Relaxed crystal structures

SrGe(PO4)2 (C2/c), relaxed in r2SCAN:
{"group": "C2/c", "cell": {"a": 16.241, "b": 5.077, "c": 7.898, "beta": 115.28}, "sites": [["Sr", "4e", 0, 0.6979, 0.25], ["Ge", "4c", 0.25, 0.25, 0], ["P", "8f", 0.1473, 0.2411, 0.263], ["O", "8f", 0.0524, 0.2731, 0.1097], ["O", "8f", 0.1505, 0.0219, 0.8683], ["O", "8f", 0.1645, 0.4723, 0.404], ["O", "8f", 0.2252, 0.2345, 0.2043]]}
